Relaxed structures from a DFT study of interstitial H near the interface of amorphous HfO2 on amorphous In3GaZn2O8

They can include metastable forms and reference structures, such as a clean host or a free molecule. Learned potentials proposed many of the starting structures, and made any amorphous part.

A periodic cell (Ga20HHf80In60O320Zn40, charge +1), relaxed in HSE06:
521
Lattice="11 11 0 -11 11 0 0 0 26.6804" pbc="T T T"
O 4.353 5.776 0.332
In 1.726 9.235 0.277
O 4.347 16.791 0.316
In 1.724 20.25 0.266
O -5.933 11.04 0.514
O 5.07 11.013 0.517
O -7.512 8.297 0.703
O 3.488 8.279 0.711
Ga 0.82 4.067 0.761
Ga 0.847 15.079 0.752
O -0.493 5.389 0.917
O -0.486 16.389 0.91
In -1.366 1.815 0.962
In -1.307 12.819 0.998
O 0.409 7.783 1.124
Zn -5.921 12.903 1.111
Zn 5.097 12.871 1.103
O 0.417 18.782 1.115
O -3.96 5.297 1.421
Zn -4.098 7.379 1.425
Zn 6.91 7.394 1.438
O -3.965 16.303 1.446
O -3.563 9.679 1.465
O 7.437 9.679 1.475
O -2.145 7.353 1.561
O -2.137 18.351 1.55
In -1.383 9.39 1.799
In -1.384 20.396 1.794
O 0.603 2.581 1.913
In -6.141 9.528 1.948
O 0.705 10.218 1.898
In -9.089 11.945 1.927
In 1.929 11.937 1.922
O 0.629 13.585 1.911
O 0.703 21.216 1.894
O 1.945 5.066 1.957
In 4.858 9.519 1.959
O 1.95 16.07 1.962
In 3.667 6.527 2.112
In 3.67 17.532 2.098
Zn -3.772 11.407 2.333
In -2.099 5.272 2.359
Ga 0.74 6.458 2.408
Zn 7.225 11.399 2.357
O 3.581 13.149 2.432
O -7.428 13.158 2.433
Zn 5.945 15.124 2.441
In -2.088 16.271 2.354
Ga 0.745 17.463 2.405
O -1.756 11.403 2.496
O 9.241 11.408 2.486
O -4.529 13.293 2.503
O 6.463 13.279 2.513
Zn -5.035 15.139 2.507
O -1.819 3.211 2.773
O -5.617 7.635 2.75
O 5.383 7.629 2.761
O -1.801 14.209 2.777
O -7.884 10.413 2.911
O 3.118 10.404 2.918
Zn 3.025 3.82 3.274
O 2.123 7.365 3.262
Zn 3.039 14.818 3.267
O 2.129 18.371 3.256
O 4.615 16.043 3.432
O 4.604 5.044 3.456
O -5.235 10.709 3.548
O 5.761 10.697 3.562
O -0.506 5.981 3.656
In 1.527 9.256 3.698
O -0.502 16.986 3.653
In 1.529 20.26 3.692
O -0.746 9.097 3.885
Zn -6.797 11.842 3.852
Zn 4.207 11.843 3.857
O -0.75 20.099 3.88
In 0.003 3.345 4.012
Zn -3.21 13.444 3.979
Zn 7.777 13.454 3.981
In 0.018 14.348 4.019
O -3.106 5.631 4.242
O -3.103 16.627 4.238
O 0.653 1.28 4.314
O 0.651 12.281 4.322
In -1.066 11.112 4.539
In 9.933 11.116 4.532
In -5.243 6.586 4.662
In 5.754 6.593 4.675
In -1.775 7.39 4.676
O 1.861 15.001 4.749
In -1.773 18.391 4.675
O 1.847 4 4.753
O -3.733 8.104 4.859
O 7.269 8.102 4.866
O -3.001 11.679 4.943
O 7.997 11.68 4.94
In -4.385 9.938 5.328
In 6.618 9.935 5.339
O -7.546 12.314 5.507
O 3.456 12.306 5.513
O -1.205 3.677 5.64
O -1.199 14.679 5.641
O 3.815 6.911 5.675
O -9.172 9.298 5.739
O 1.828 9.3 5.745
O -3.935 14.1 5.68
O 7.06 14.101 5.687
O 3.818 17.91 5.668
Ga -2.916 4.661 5.859
Ga -2.911 15.659 5.856
In 2.592 5.26 6.224
In 2.598 16.262 6.223
O -6.279 9.71 6.317
O 4.725 9.704 6.332
In -9.486 12.105 6.261
In 1.516 12.095 6.265
O -4.687 5.523 6.352
O -4.683 16.52 6.352
Ga -7.666 8.469 6.512
Ga 3.332 8.469 6.521
O -0.367 11.008 6.538
O 10.633 11.015 6.533
O -1.114 7.91 6.556
O -1.11 18.911 6.553
Ga -6.758 11.404 6.916
Ga 4.245 11.401 6.925
Zn -5.496 14.598 6.878
Zn 5.502 14.597 6.883
Zn 0.304 9.15 6.987
In -3.39 12.426 6.956
In 7.611 12.428 6.956
Zn 0.305 20.157 6.982
O -3.58 10.362 7.206
O 7.429 10.364 7.209
O -5.448 12.574 7.397
O 5.554 12.573 7.402
O 3.831 4.264 7.494
O -2.192 5.299 7.457
O 1.01 5.499 7.484
O 3.83 15.266 7.498
O -2.189 16.3 7.455
O 1.012 16.499 7.48
In -0.434 3.959 7.667
In -0.43 14.958 7.667
O 0.839 2.237 7.92
Ga -1.861 7.031 7.947
O -8.279 11.274 7.912
O 2.722 11.27 7.918
O 0.839 13.233 7.92
Ga -1.854 18.031 7.945
O -1.93 2.304 8.069
O -1.93 13.301 8.067
Zn -4.648 6.054 8.173
O 2.8 8.101 8.248
Zn -4.638 17.05 8.174
O 2.803 19.105 8.241
In -0.711 11.565 8.572
In 10.289 11.568 8.57
O -3.472 7.548 8.74
O 7.534 7.547 8.738
O -4.671 15.079 8.807
O 6.327 15.084 8.811
O 0.465 9.752 8.871
O 0.465 20.756 8.866
Zn 1.463 6.707 8.981
Zn 1.469 17.71 8.974
In -3.976 9.654 9.09
In 7.025 9.652 9.091
O -0.599 7.009 9.292
O -0.59 18.011 9.29
Zn -5.585 12.319 9.414
Zn 5.417 12.322 9.42
Zn -8.879 12.923 9.361
Zn 2.123 12.92 9.36
In 4.299 4.461 9.542
In -8.397 9.775 9.529
In 2.6 9.773 9.533
In 4.298 15.463 9.547
O -5.992 10.385 9.573
O 5.013 10.388 9.573
In -2.987 3.356 9.748
O -1.974 10.033 9.737
O 9.027 10.035 9.736
O -3.717 12.248 9.721
O 7.285 12.256 9.724
In -2.985 14.352 9.744
O -0.975 4.228 9.791
O -5.743 6.418 9.832
O 5.261 6.413 9.827
O -0.972 15.226 9.788
O -7.022 13.452 9.885
O 3.977 13.452 9.888
O 2.653 5.646 10.249
O 2.651 16.649 10.249
Ga -0.509 8.789 10.263
Ga -0.505 19.793 10.259
O -0.584 1.191 10.519
O -0.585 12.188 10.52
O 1.315 8.022 10.716
O -8.69 11.438 10.741
O 2.308 11.437 10.743
O 1.329 19.035 10.709
Ga -1.211 5.895 10.781
Ga -1.207 16.895 10.775
In -4.007 7.047 10.987
In 6.996 7.043 10.985
In 3.768 7.172 11.13
In 3.763 18.178 11.133
O 1.641 2.955 11.185
O -3.003 5.261 11.166
O -4.362 9.066 11.163
O 6.632 9.058 11.158
In -2.489 11.576 11.248
In 8.513 11.578 11.248
O 1.641 13.954 11.187
O -2.998 16.26 11.16
O -1.848 7.653 11.327
O -1.844 18.653 11.321
O 3.563 9.137 11.535
Ga -5.843 10.126 11.533
Ga 5.153 10.121 11.533
In -0.399 3.023 11.576
O -7.43 9.143 11.552
In -0.398 14.02 11.575
O -2.493 2.7 11.768
Zn -10.251 11.379 11.843
Zn 0.747 11.373 11.845
O -2.493 13.699 11.762
In -7.444 12.913 11.919
In 3.551 12.912 11.922
O 4.035 4.059 12.11
In 2.024 4.775 12.105
O -0.209 9.677 12.087
O 4.035 15.061 12.11
In 2.025 15.775 12.105
O -0.208 20.682 12.08
O -0.134 5.224 12.169
O -5.582 11.875 12.224
O 5.414 11.876 12.219
O -0.132 16.226 12.163
O -5.604 6.748 12.547
O 5.396 6.739 12.544
In 1.309 8.311 12.787
In 1.315 19.324 12.782
Zn -2.965 4.203 12.903
Zn -2.964 15.204 12.896
O -2.942 10.702 13.029
O 8.048 10.691 13.018
In -1.891 8.792 13.081
In -1.89 19.792 13.075
O -0.172 1.517 13.156
O 2.589 6.587 13.176
O -0.18 12.509 13.154
O 2.587 17.594 13.168
Ga 4.967 5.087 13.271
Ga 4.967 16.094 13.268
O -8.381 12.01 13.563
O 2.611 12.002 13.564
O -5.792 9.862 13.695
O 5.194 9.853 13.67
O -4.613 15.087 13.799
O 6.383 15.094 13.805
O -0.313 7.484 13.861
O -0.308 18.493 13.853
O 1.233 3.936 13.954
Zn -5.134 8.048 13.982
Zn 5.864 8.046 13.973
O 1.226 14.931 13.951
O -3.276 7.746 14.106
O 7.723 7.742 14.098
Hf -4.638 11.42 14.213
Hf 6.353 11.414 14.197
Zn -7.625 10.377 14.331
Zn 3.365 10.361 14.328
O -1.814 4.596 14.415
Hf -0.037 5.576 14.372
O -1.811 15.6 14.406
Hf -0.032 16.583 14.361
Hf 1.196 2.038 14.678
O -8.771 8.778 14.652
O 2.223 8.763 14.658
Zn -1.217 11.727 14.691
Zn 9.789 11.746 14.694
Hf 1.183 13.031 14.676
O 4.314 5.295 15.009
O 4.312 16.307 15.005
O -5.798 12.926 15.103
O 5.206 12.925 15.096
Hf 3.127 6.99 15.341
Hf 3.132 18.003 15.337
O -10.509 10.96 15.391
O 0.487 10.951 15.395
O -2.925 11.442 15.394
O 8.07 11.476 15.371
Zn -2.718 6.726 15.579
Zn -2.717 17.715 15.565
O -0.55 2.453 15.661
O -6.112 7.988 15.68
O 4.885 7.974 15.668
O -0.566 13.436 15.659
O 1.477 5.915 15.827
Hf -5.183 14.895 15.771
Hf 5.809 14.905 15.774
O 1.485 16.919 15.807
O -5.123 10.793 16.219
O 5.871 10.765 16.184
O -8.53 13.392 16.229
O 2.458 13.366 16.225
O -0.992 16.956 16.24
O -1.001 5.956 16.253
O -7.878 10.73 16.293
O 3.12 10.71 16.291
Hf -1.754 3.866 16.427
O -4.064 5.462 16.388
O -3.516 13.804 16.383
O 7.47 13.819 16.389
Hf -1.749 14.868 16.414
O -4.05 16.444 16.388
Hf -9.627 9.74 16.657
Hf 1.367 9.743 16.674
Hf 4.336 12.211 16.838
Hf -6.656 12.221 16.859
O 7.633 7.93 17.064
O -3.366 7.953 17.073
Hf -5.194 8.946 17.207
Hf 5.805 8.928 17.196
O 2.484 7.828 17.277
Hf -3.223 11.919 17.319
Hf 7.764 11.921 17.298
O 4.637 14.397 17.339
O 2.478 18.831 17.256
O -0.209 8.297 17.392
O -6.313 14.395 17.363
O -0.204 19.299 17.369
O 0.124 4.125 17.599
Hf 0.637 6.424 17.645
O 0.149 15.119 17.576
Hf 0.651 17.427 17.624
O -1.54 10.695 17.681
O 9.45 10.689 17.655
Hf 1.994 3.321 17.903
Hf 2.032 14.321 17.898
O -1.768 2.088 18.222
O -2.374 4.668 18.209
O -2.352 15.665 18.198
O 5.932 12.273 18.318
O -1.763 13.085 18.261
Hf -1.963 19.81 18.327
Hf -3.927 6.031 18.351
O -5.695 7.41 18.44
O 5.305 7.379 18.427
Hf -1.965 8.818 18.354
O -5.05 12.291 18.37
Hf -3.918 17.015 18.351
O -6.514 9.918 18.535
O 4.491 9.886 18.526
O 7.212 10.021 18.519
O -9.728 10.678 18.468
O 1.278 10.688 18.476
O -3.788 10.032 18.553
O 2.174 5.18 18.717
O -7.655 12.906 18.68
O 3.355 12.886 18.677
O 2.186 16.19 18.703
O 0.871 2.134 19.11
O 0.887 13.159 19.124
Hf -0.547 0.575 19.212
Hf -0.52 11.581 19.233
O 5.966 15.815 19.318
Hf -0.969 3.688 19.421
Hf 3.612 8.143 19.376
Hf -7.378 8.164 19.4
Hf 5.234 13.999 19.44
Hf -0.915 14.692 19.403
O -4.992 15.798 19.374
O -0.313 5.883 19.512
O -2.651 7.196 19.502
Hf -5.779 14.007 19.469
O -0.3 16.895 19.49
O -2.651 18.191 19.49
O 1.504 7.719 19.764
O 1.516 18.739 19.756
O -0.988 9.501 20.012
Hf -5.116 10.718 20.044
Hf 5.893 10.692 20.026
Hf -8.559 11.673 20.047
O -0.991 20.48 19.987
Hf 2.496 11.681 20.088
O 6.821 13.452 20.505
Hf 1.528 5.77 20.639
O -4.257 13.423 20.65
Hf 1.546 16.798 20.623
O -1.224 1.95 20.678
O -2.301 4.519 20.719
O 3.628 6.562 20.654
O -8.303 9.74 20.749
O 2.715 9.72 20.74
O -6.549 12.038 20.727
O 4.515 12.037 20.722
O -1.178 12.979 20.72
O -2.284 15.527 20.676
O 3.634 17.569 20.654
O -5.947 9.043 20.907
O 5.071 9.027 20.905
O 0.451 3.988 21.043
O -10.409 11.199 20.99
O 0.635 11.204 21.002
O 0.486 15.017 21.03
Hf -1.69 6.348 21.136
O -6.791 14.695 21.139
Hf -1.675 17.361 21.115
Hf 0.71 9.083 21.192
O 4.301 14.693 21.15
Hf 0.697 20.086 21.19
O -3.714 10.647 21.431
O 7.316 10.63 21.386
O -8.783 12.919 21.712
O 2.308 12.938 21.712
O 0.121 6.974 21.895
O 0.118 17.995 21.874
Hf -3.399 14.53 21.973
Hf 7.492 14.489 21.987
Hf 0.211 2.148 22.094
O -2.944 7.614 22.105
Hf 0.333 13.168 22.073
O -2.946 18.591 22.1
Hf 4.392 5.502 22.215
Hf 4.399 16.495 22.225
O -4.582 5.213 22.39
O -4.586 16.161 22.413
O 2.276 5.615 22.544
O 2.266 16.641 22.528
Hf 3.91 9.141 22.589
Hf -7.096 9.154 22.601
Hf -7.01 13.115 22.58
Hf 4.162 13.152 22.649
Hf -2.778 9.523 22.673
Hf 8.204 9.511 22.663
O 1.972 8.562 22.822
O -0.76 9.402 22.802
O 1.968 19.579 22.829
O -0.779 20.391 22.797
O -2.127 16.319 23.043
O -2.13 5.359 23.068
O 4.206 11.037 23.115
O -6.759 11.064 23.111
O -2.059 2.603 23.243
O 6.209 13.355 23.246
O -6.212 7.386 23.267
O 4.797 7.357 23.259
O -2.12 13.595 23.311
O -4.854 13.536 23.425
O 4.05 15.053 23.637
O 0.553 0.688 23.712
O 0.611 11.685 23.717
O -6.89 15.033 23.661
O 0.428 3.263 23.822
Hf -3.717 6.579 23.799
Hf 1.36 6.867 23.817
H -5.292 14.316 23.828
O 0.415 14.258 23.816
Hf -3.714 17.572 23.8
Hf 1.364 17.872 23.813
O 8.617 10.898 24.237
O -3.709 8.645 24.269
O 7.279 8.629 24.265
O -2.353 10.899 24.269
Hf -1.274 4.228 24.55
O -7.845 12.812 24.516
O 3.218 12.829 24.557
Hf -1.275 15.241 24.582
Hf -0.451 10.244 24.69
Hf 7.555 12.69 24.652
Hf -0.492 21.237 24.69
O -7.211 9.24 24.841
O 3.777 9.201 24.837
Hf -3.374 12.674 24.77
O -0.047 5.915 24.912
O -4.823 11.234 24.937
O 6.146 11.199 24.93
O -0.04 16.914 24.909
O -5.229 5.818 24.998
O 5.788 5.816 25.013
O 2.829 6.305 25.045
O 2.824 17.325 25.037
O 0.614 8.504 25.245
O 0.597 19.509 25.244
Hf 1.147 1.898 25.254
Hf 4.138 11.121 25.257
Hf -6.853 11.154 25.261
Hf 1.178 12.911 25.252
O -2.977 3.514 25.428
O -2.536 17.219 25.447
O -2.561 6.237 25.474
O -2.962 14.523 25.511
Hf 3.807 4.372 25.628
Hf -6.497 7.407 25.58
Hf 4.516 7.404 25.589
Hf 3.86 15.349 25.603
Hf -3.687 9.876 26.079
Hf 7.298 9.905 26.085
O -0.147 0.558 26.194
O -0.423 3.118 26.211
O -1.686 9.147 26.217
O -0.129 11.574 26.19
O -0.4 14.12 26.212
O -1.702 20.147 26.211
O 2.147 3.504 26.279
Zn -4.234 4.68 26.299
O 2.168 14.525 26.267
Zn -4.263 15.681 26.338
Hf -0.961 7.11 26.368
O -5.761 14.183 26.364
O 5.267 14.2 26.416
Hf -0.952 18.119 26.364
O -8.605 11.305 26.5
O 2.398 11.287 26.504
O -4.939 8.305 26.557
O 6.059 8.304 26.569
O -2.986 11.968 26.647
O 7.968 11.971 26.604
